Relaxed structures: Cmcm CaAg(001) on P-4m2 InGaSb2(100) [zincblende (110)]

4 cells of CaAg(001) on 3 of InGaSb2(100), with [100] along [011]; the film is strained by −1.8% and −3.4% in the plane and +2.7% along its normal. The learned potential PET-MAD placed the film on the substrate, for up to three pairs of terminations. DFT then relaxed up to 6 Å on each side of the interface, with the rest of the substrate held and the rest of the film rigid, and the same atoms of each slab alone.

The interface (20 Ag, 20 Ca, 15 Ga, 15 In and 30 Sb atoms), relaxed in r2SCAN+rVV10:
100
Lattice="4.4447 6.3882 0 -8.8893 6.3882 0 0 0 46.08" pbc="T T F"
Sb -0.003 1.559 7.002
Sb -4.447 7.947 7.002
Sb -0.003 7.947 7.002
Ga -2.225 2.757 7.862
Ga -6.67 9.146 7.862
Ga -2.225 9.146 7.862
In 0.003 0.08 9.434
In -4.442 6.468 9.434
In 0.003 6.468 9.434
Sb -2.223 4.736 9.595
Sb 2.222 4.736 9.595
Sb -2.223 11.124 9.595
Sb 0 1.708 11.762
Ga -2.222 3.194 11.762
Ga 2.222 3.194 11.762
Sb -4.445 8.096 11.762
Sb 0 8.096 11.762
Ga -2.222 9.582 11.762
In 0 0 13.985
Sb -2.222 4.681 13.985
Sb 2.222 4.681 13.985
In -4.445 6.388 13.985
In 0 6.388 13.985
Sb -2.222 11.069 13.985
Sb 0 1.708 16.207
Ga -2.222 3.194 16.207
Ga 2.222 3.194 16.207
Sb -4.445 8.096 16.207
Sb 0 8.096 16.207
Ga -2.222 9.582 16.207
In 0 0 18.429
Sb -2.222 4.681 18.429
Sb 2.222 4.681 18.429
In -4.445 6.388 18.429
In 0 6.388 18.429
Sb -2.222 11.069 18.429
Sb 0 1.708 20.652
Ga -2.222 3.194 20.652
Ga 2.222 3.194 20.652
Sb -4.445 8.096 20.652
Sb 0 8.096 20.652
Ga -2.222 9.582 20.652
Sb -2.226 4.751 22.784
In -4.464 12.716 22.841
Sb 2.203 4.625 22.904
In -4.455 6.44 22.926
In 0.024 6.405 22.881
Sb -2.206 11.07 22.854
Ga -2.172 3.213 24.904
Sb -0.061 1.626 25.074
Sb 0.012 8.187 25.061
Ga -6.682 9.473 25.107
Ga -2.273 9.652 25.107
Sb -4.408 8.039 25.236
Sb -2.039 4.569 27.178
Sb -6.826 4.924 27.25
In 0.181 6.485 27.297
Sb 2.157 4.303 27.499
In -0.466 0.394 27.608
In -4.265 6.342 27.563
Ca -3.685 2.815 29.304
Ca -6.755 7.83 29.328
Ag -0.591 2.921 29.387
Ag 1.793 6.325 29.646
Ca -4.408 10.782 29.67
Ag -5.79 4.891 29.837
Ca -1.354 5.935 29.93
Ag -3.749 7.806 29.85
Ca -0.895 1.047 31.896
Ag -1.933 3.808 31.945
Ca 1.169 4.279 31.967
Ag -7.24 5.774 32.022
Ag 0.533 7.386 31.987
Ag -5.169 8.826 32.024
Ca -2.023 9.172 32.094
Ca -4.231 5.916 32.168
Ca -3.55 2.941 34.406
Ag -0.493 3.193 34.406
Ag -6.049 4.79 34.406
Ca -1.328 6.135 34.406
Ag 1.729 6.387 34.406
Ca -6.883 7.732 34.406
Ag -3.827 7.984 34.406
Ca -4.661 10.927 34.406
Ca -1.001 1.155 36.767
Ag -1.86 4.131 36.774
Ca 1.221 4.349 36.767
Ag -7.415 5.728 36.774
Ca -4.335 5.946 36.767
Ag 0.363 7.325 36.774
Ag -5.193 8.922 36.774
Ca -2.112 9.14 36.767
Ag -0.417 3.135 39.048
Ag -5.973 4.732 39.048
Ag 1.805 6.329 39.048
Ag -3.751 7.926 39.048
Ca -3.5 2.911 39.11
Ca -1.278 6.105 39.11
Ca -6.834 7.702 39.11
Ca -4.611 10.896 39.11

The strained slab of Cmcm CaAg(001) alone (20 Ag and 20 Ca atoms), relaxed in r2SCAN+rVV10:
40
Lattice="4.4447 6.3882 0 -8.8893 6.3882 0 0 0 23.04" pbc="T T F"
Ca -3.532 2.881 6.803
Ca -1.178 5.982 6.796
Ca -6.832 7.673 6.81
Ca -4.522 10.816 6.804
Ag -0.509 2.935 6.903
Ag -5.896 4.788 6.903
Ag 1.951 6.392 6.896
Ag -3.75 7.768 6.896
Ag -1.811 4.034 9.146
Ca 1.258 4.29 9.128
Ag 0.427 7.264 9.131
Ag -5.141 8.846 9.13
Ca -2.076 9.073 9.146
Ca -0.946 1.071 9.234
Ag -7.34 5.664 9.152
Ca -4.271 5.881 9.208
Ca -3.514 2.883 11.534
Ag -0.457 3.135 11.534
Ag -6.013 4.732 11.534
Ca -1.292 6.077 11.534
Ag 1.765 6.329 11.534
Ca -6.847 7.674 11.534
Ag -3.79 7.926 11.534
Ca -4.625 10.868 11.534
Ca -0.965 1.096 13.895
Ag -1.823 4.072 13.902
Ca 1.257 4.291 13.895
Ag -7.379 5.67 13.902
Ca -4.299 5.888 13.895
Ag 0.399 7.266 13.902
Ag -5.157 8.864 13.902
Ca -2.076 9.082 13.895
Ca -3.464 2.852 16.238
Ag -0.381 3.077 16.176
Ag -5.937 4.674 16.176
Ca -1.242 6.046 16.238
Ag 1.841 6.271 16.176
Ca -6.797 7.644 16.238
Ag -3.715 7.868 16.176
Ca -4.575 10.838 16.238

The interface (20 Ag, 20 Ca, 15 Ga, 15 In and 30 Sb atoms), relaxed in r2SCAN+rVV10:
100
Lattice="4.4447 6.3882 0 -8.8893 6.3882 0 0 0 46.08" pbc="T T F"
Sb -2.229 4.46 7.136
Sb 2.215 4.46 7.136
Sb -2.229 10.848 7.136
In -4.452 5.939 7.886
In -0.007 5.939 7.886
In -4.452 12.327 7.886
Ga -2.217 3.246 9.518
Ga 2.228 3.246 9.518
Ga -2.217 9.634 9.518
Sb 0.003 1.752 9.578
Sb -4.441 8.14 9.578
Sb 0.003 8.14 9.578
In 0 0 11.796
Sb -2.222 4.681 11.796
Sb 2.222 4.681 11.796
In -4.445 6.388 11.796
In 0 6.388 11.796
Sb -2.222 11.069 11.796
Sb 0 1.708 14.018
Ga -2.222 3.194 14.018
Ga 2.222 3.194 14.018
Sb -4.445 8.096 14.018
Sb 0 8.096 14.018
Ga -2.222 9.582 14.018
In 0 0 16.24
Sb -2.222 4.681 16.24
Sb 2.222 4.681 16.24
In -4.445 6.388 16.24
In 0 6.388 16.24
Sb -2.222 11.069 16.24
Sb 0 1.708 18.463
Ga -2.222 3.194 18.463
Ga 2.222 3.194 18.463
Sb -4.445 8.096 18.463
Sb 0 8.096 18.463
Ga -2.222 9.582 18.463
In 0 0 20.685
Sb -2.222 4.681 20.685
Sb 2.222 4.681 20.685
In -4.445 6.388 20.685
In 0 6.388 20.685
Sb -2.222 11.069 20.685
Ga -6.659 9.496 22.811
Sb -0.044 1.72 22.875
Ga -2.268 3.255 22.948
Sb 0 8.091 22.928
Ga -2.198 9.588 22.892
Sb -4.413 8.084 22.953
Sb 2.159 4.583 24.98
In -4.49 12.65 24.971
In -0.034 6.33 25.118
Sb -2.17 11.065 25.116
Sb -2.333 4.7 25.22
In -4.49 6.583 25.354
Sb -0.23 1.594 27.154
Ga 1.784 3.406 27.32
Ga -1.249 10.199 27.468
Ga -2.257 3.384 27.645
Sb 0.177 7.582 27.648
Sb -4.83 8.078 27.872
Ca -4.875 11.394 28.669
Ca -2.342 6.257 29.08
Ag 0.876 4.962 29.308
Ag -5.613 5.744 29.313
Ag 2.565 7.653 29.516
Ag -2.789 9.372 29.481
Ca -7.589 8.174 29.763
Ca -4.246 3.144 29.983
Ca -4.663 8.149 31.692
Ca -1.107 3.421 31.816
Ag 2.012 3.911 31.771
Ag 3.894 6.628 31.774
Ag -3.686 5.362 31.862
Ca 0.89 6.626 31.917
Ag -1.728 8.232 31.866
Ca -2.403 11.297 31.949
Ag -1.713 1.312 34.232
Ca -4.212 3.161 34.231
Ag 0.509 4.506 34.232
Ag -5.046 6.103 34.232
Ca -1.99 6.355 34.231
Ca -7.545 7.952 34.231
Ag -2.824 9.297 34.232
Ca -5.323 11.146 34.231
Ag -0.347 0.374 36.6
Ca -1.205 3.35 36.593
Ag 1.876 3.569 36.6
Ca -6.761 4.947 36.593
Ag -3.68 5.166 36.6
Ca 1.017 6.545 36.593
Ca -4.538 8.142 36.593
Ag -1.458 8.36 36.6
Ag -1.789 1.37 38.874
Ca -4.262 3.191 38.935
Ag 0.434 4.564 38.874
Ag -5.122 6.161 38.874
Ca -2.04 6.386 38.935
Ca -7.595 7.983 38.935
Ag -2.9 9.355 38.874
Ca -5.373 11.177 38.935
